Relaxed structures: I4/mmm Hf3Te2(001) on I4/mmm HfH2(101)

9 cells of Hf3Te2(001) on 13 of HfH2(101), with [1-20] along [31-3]; the film is strained by +4.2% and −2.5% in the plane and −0.3% along its normal. The learned potential PET-MAD placed the film on the substrate, for up to three pairs of terminations. DFT then relaxed up to 6 Å on each side of the interface, with the rest of the substrate held and the rest of the film rigid, and the same atoms of each slab alone.

The interface (104 H, 106 Hf and 36 Te atoms), relaxed in r2SCAN+rVV10:
246
Lattice="-7.9362 2.9256 0 -2.6324 -14.6282 0 0 0 40.32" pbc="T T F"
H -4.898 -13.212 6.718
H -9.579 -10.287 6.718
H -6.324 -10.287 6.718
H -3.069 -10.287 6.718
H -7.751 -7.361 6.718
H -4.496 -7.361 6.718
H -9.177 -4.435 6.718
H -5.922 -4.435 6.718
H -2.667 -4.435 6.718
H -7.349 -1.51 6.718
H -4.094 -1.51 6.718
H -0.839 -1.51 6.718
H -5.52 1.416 6.718
Hf -6.498 -12.218 7.529
Hf -3.243 -12.218 7.529
Hf -7.924 -9.292 7.529
Hf -4.669 -9.292 7.529
Hf -9.351 -6.366 7.529
Hf -6.096 -6.366 7.529
Hf -2.841 -6.366 7.529
Hf -7.522 -3.441 7.529
Hf -4.267 -3.441 7.529
Hf -1.012 -3.441 7.529
Hf -5.694 -0.515 7.529
Hf -2.439 -0.515 7.529
Hf -7.12 2.411 7.529
H -3.462 -14.117 8.215
H -8.144 -11.192 8.215
H -4.889 -11.191 8.215
H -9.57 -8.266 8.215
H -6.315 -8.266 8.215
H -3.06 -8.266 8.215
H -7.742 -5.34 8.215
H -4.487 -5.34 8.215
H -1.232 -5.34 8.215
H -5.913 -2.415 8.215
H -2.658 -2.415 8.215
H -7.34 0.511 8.215
H -4.085 0.511 8.215
H -6.729 -12.072 9.546
H -3.474 -12.072 9.546
H -8.155 -9.147 9.546
H -4.9 -9.146 9.546
H -1.645 -9.146 9.546
H -6.327 -6.221 9.546
H -3.072 -6.221 9.546
H -7.753 -3.295 9.546
H -4.498 -3.295 9.546
H -1.244 -3.295 9.546
H -5.925 -0.37 9.546
H -2.67 -0.369 9.546
H -7.351 2.556 9.546
Hf -3.677 -13.98 10.281
Hf -8.358 -11.054 10.281
Hf -5.103 -11.054 10.281
Hf -9.784 -8.129 10.281
Hf -6.529 -8.129 10.281
Hf -3.275 -8.129 10.281
Hf -7.956 -5.203 10.281
Hf -4.701 -5.203 10.281
Hf -1.446 -5.203 10.281
Hf -6.128 -2.277 10.281
Hf -2.873 -2.277 10.281
Hf -7.554 0.648 10.281
Hf -4.299 0.648 10.281
H -5.299 -12.964 10.951
H -9.981 -10.038 10.951
H -6.726 -10.038 10.951
H -3.471 -10.038 10.951
H -8.152 -7.113 10.951
H -4.897 -7.113 10.951
H -1.643 -7.113 10.951
H -6.324 -4.187 10.951
H -3.069 -4.187 10.951
H -7.75 -1.261 10.951
H -4.495 -1.261 10.951
H -1.241 -1.261 10.951
H -5.922 1.664 10.951
H -3.909 -13.815 12.314
H -8.597 -10.899 12.315
H -5.345 -10.905 12.313
H -2.091 -10.91 12.311
H -6.777 -7.99 12.306
H -3.521 -7.992 12.301
H -8.184 -5.07 12.295
H -4.91 -5.067 12.289
H -1.646 -5.062 12.282
H -6.329 -2.133 12.284
H -3.083 -2.123 12.296
H -7.772 0.813 12.307
H -4.524 0.818 12.313
Hf -1.889 -6.975 12.939
Hf -6.543 -4.055 12.933
Hf -3.272 -4.047 12.937
Hf -7.955 -1.103 12.945
Hf -5.543 -12.802 12.999
Hf -10.23 -9.88 12.999
Hf -6.982 -9.884 12.995
Hf -3.729 -9.884 12.987
Hf -8.408 -6.964 12.983
Hf -5.157 -6.967 12.963
Hf -4.714 -1.089 12.957
Hf -1.473 -1.087 12.972
Hf -6.161 1.832 12.99
H -3.512 -5.955 13.633
H -8.175 -3.033 13.583
H -4.905 -3.021 13.594
H -1.648 -3.007 13.646
H -7.167 -11.794 13.73
H -3.92 -11.788 13.726
H -8.609 -8.863 13.716
H -5.359 -8.864 13.696
H -2.101 -8.868 13.686
H -6.777 -5.947 13.682
H -6.337 -0.077 13.691
H -3.091 -0.083 13.709
H -7.779 2.835 13.718
H -3.91 -9.751 15.029
H -2.064 -6.853 14.975
H -8.584 -6.823 15.026
H -5.327 -6.829 15.006
H -6.72 -3.943 14.965
H -3.444 -3.933 14.964
H -8.116 -1.003 14.98
H -4.862 -1.004 15.002
H -1.61 -1.024 15.036
H -5.7 -12.744 15.081
H -2.474 -12.728 15.073
H -7.168 -9.773 15.051
H -6.298 1.886 15.074
Hf -8.359 -2.916 15.528
Hf -5.085 -2.918 15.541
Hf -3.68 -5.822 15.611
Hf -1.812 -2.945 15.627
Hf -7.308 -11.685 15.748
Hf -4.09 -11.664 15.732
Hf -8.809 -8.736 15.734
Hf -5.559 -8.714 15.721
Hf -2.286 -8.709 15.715
Hf -6.945 -5.803 15.704
Hf -6.491 -0.056 15.716
Hf -7.929 2.898 15.749
Hf -3.241 -0.064 15.751
H -1.968 -4.882 16.233
H -6.684 -2.02 16.244
H -5.669 -10.61 16.349
H -2.458 -10.606 16.307
H -7.168 -7.709 16.328
H -8.539 -4.786 16.344
H -5.227 -4.811 16.295
H -3.439 -2.022 16.311
H -8.903 -10.663 16.424
H -3.9 -7.712 16.35
H -8.114 0.929 16.398
H -4.21 -13.63 16.47
H -4.842 0.96 16.46
Te -6.011 -11.853 18.75
Te -6.616 -4.641 18.725
Te -2.818 -4.309 18.735
Te -2.111 -11.554 18.77
Te -6.202 -8.278 18.778
Te -2.43 -7.921 18.752
Te -6.912 -1.056 18.773
Te -3.107 -0.743 18.79
Te -7.23 2.489 18.781
Hf -3.944 -13.442 20.116
Hf -8.025 -10.221 20.098
Hf -4.194 -9.912 20.055
Hf -8.315 -6.639 20.056
Hf -4.511 -6.287 20.086
Hf -8.656 -3.024 20.098
Hf -4.857 -2.704 20.109
Hf -1.048 -2.377 20.117
Hf -5.153 0.878 20.131
Hf -5.987 -11.82 21.781
Hf -2.147 -11.506 21.777
Hf -6.255 -8.273 21.775
Hf -2.456 -7.954 21.767
Hf -6.59 -4.686 21.759
Hf -2.779 -4.342 21.762
Hf -6.897 -1.075 21.778
Hf -3.083 -0.743 21.79
Hf -7.204 2.498 21.792
Hf -3.934 -13.449 23.473
Hf -8.051 -10.198 23.473
Hf -4.231 -9.873 23.473
Hf -8.348 -6.622 23.473
Hf -4.528 -6.297 23.473
Hf -8.645 -3.047 23.473
Hf -4.825 -2.721 23.473
Hf -1.005 -2.396 23.473
Hf -5.122 0.854 23.473
Te -5.994 -11.824 24.78
Te -2.175 -11.499 24.78
Te -6.291 -8.248 24.78
Te -2.471 -7.923 24.78
Te -6.588 -4.672 24.78
Te -2.768 -4.347 24.78
Te -6.885 -1.096 24.78
Te -3.065 -0.771 24.78
Te -7.182 2.48 24.78
Te -3.936 -13.45 27.871
Te -8.052 -10.199 27.871
Te -4.232 -9.874 27.871
Te -8.349 -6.624 27.871
Te -4.529 -6.299 27.871
Te -8.646 -3.048 27.871
Te -4.826 -2.723 27.871
Te -1.006 -2.398 27.871
Te -5.123 0.853 27.871
Hf -5.993 -11.825 29.178
Hf -2.173 -11.5 29.178
Hf -6.29 -8.249 29.178
Hf -2.47 -7.924 29.178
Hf -6.587 -4.674 29.178
Hf -2.767 -4.348 29.178
Hf -6.883 -1.098 29.178
Hf -3.064 -0.773 29.178
Hf -7.18 2.478 29.178
Hf -3.93 -13.451 30.866
Hf -8.047 -10.201 30.866
Hf -4.227 -9.876 30.866
Hf -8.344 -6.625 30.866
Hf -4.524 -6.3 30.866
Hf -8.64 -3.049 30.866
Hf -4.821 -2.724 30.866
Hf -1.001 -2.399 30.866
Hf -5.118 0.852 30.866
Hf -5.991 -11.825 32.542
Hf -2.171 -11.5 32.542
Hf -6.288 -8.249 32.542
Hf -2.468 -7.924 32.542
Hf -6.585 -4.673 32.542
Hf -2.765 -4.348 32.542
Hf -6.881 -1.098 32.542
Hf -3.062 -0.773 32.542
Hf -7.178 2.478 32.542
Te -3.931 -13.45 33.853
Te -8.047 -10.199 33.853
Te -4.228 -9.874 33.853
Te -8.344 -6.624 33.853
Te -4.525 -6.298 33.853
Te -8.641 -3.048 33.853
Te -4.822 -2.723 33.853
Te -1.002 -2.398 33.853
Te -5.118 0.853 33.853

The strained slab of I4/mmm Hf3Te2(001) alone (54 Hf and 36 Te atoms), relaxed in r2SCAN+rVV10:
90
Lattice="-7.9362 2.9256 0 -2.6324 -14.6282 0 0 0 28.8" pbc="T T F"
Te -5.951 -11.896 6.843
Te -2.131 -11.57 6.843
Te -6.247 -8.32 6.843
Te -2.428 -7.995 6.843
Te -6.544 -4.744 6.843
Te -2.725 -4.419 6.843
Te -6.841 -1.168 6.843
Te -3.021 -0.843 6.843
Te -7.138 2.408 6.843
Hf -3.892 -13.521 8.166
Hf -8.009 -10.27 8.166
Hf -4.189 -9.945 8.166
Hf -8.306 -6.694 8.166
Hf -4.486 -6.369 8.166
Hf -8.602 -3.119 8.166
Hf -4.783 -2.794 8.166
Hf -0.963 -2.468 8.166
Hf -5.08 0.782 8.166
Hf -5.95 -11.896 9.848
Hf -2.131 -11.571 9.848
Hf -6.247 -8.32 9.848
Hf -2.427 -7.995 9.848
Hf -6.544 -4.744 9.848
Hf -2.724 -4.419 9.848
Hf -6.841 -1.168 9.848
Hf -3.021 -0.843 9.848
Hf -7.138 2.407 9.848
Hf -3.893 -13.521 11.548
Hf -8.009 -10.27 11.548
Hf -4.19 -9.945 11.548
Hf -8.306 -6.694 11.548
Hf -4.487 -6.369 11.548
Hf -8.603 -3.119 11.548
Hf -4.784 -2.794 11.548
Hf -0.964 -2.468 11.548
Hf -5.08 0.782 11.548
Te -5.953 -11.896 12.855
Te -2.133 -11.571 12.855
Te -6.25 -8.32 12.855
Te -2.43 -7.995 12.855
Te -6.546 -4.744 12.855
Te -2.727 -4.419 12.855
Te -6.843 -1.168 12.855
Te -3.024 -0.843 12.855
Te -7.14 2.408 12.855
Te -3.894 -13.522 15.945
Te -8.011 -10.271 15.945
Te -4.191 -9.946 15.945
Te -8.308 -6.696 15.945
Te -4.488 -6.37 15.945
Te -8.604 -3.12 15.945
Te -4.785 -2.795 15.945
Te -0.965 -2.47 15.945
Te -5.082 0.781 15.945
Hf -5.951 -11.897 17.253
Hf -2.132 -11.572 17.253
Hf -6.248 -8.321 17.253
Hf -2.429 -7.996 17.253
Hf -6.545 -4.746 17.253
Hf -2.725 -4.42 17.253
Hf -6.842 -1.17 17.253
Hf -3.022 -0.845 17.253
Hf -7.139 2.406 17.253
Hf -3.889 -13.523 18.94
Hf -8.005 -10.273 18.94
Hf -4.186 -9.948 18.94
Hf -8.302 -6.697 18.94
Hf -4.483 -6.372 18.94
Hf -8.599 -3.121 18.94
Hf -4.779 -2.796 18.94
Hf -0.96 -2.471 18.94
Hf -5.076 0.78 18.94
Hf -5.949 -11.897 20.617
Hf -2.13 -11.572 20.617
Hf -6.246 -8.321 20.617
Hf -2.427 -7.996 20.617
Hf -6.543 -4.745 20.617
Hf -2.723 -4.42 20.617
Hf -6.84 -1.17 20.617
Hf -3.02 -0.845 20.617
Hf -7.137 2.406 20.617
Te -3.89 -13.522 21.927
Te -8.006 -10.271 21.927
Te -4.186 -9.946 21.927
Te -8.303 -6.696 21.927
Te -4.483 -6.371 21.927
Te -8.6 -3.12 21.927
Te -4.78 -2.795 21.927
Te -0.961 -2.47 21.927
Te -5.077 0.781 21.927
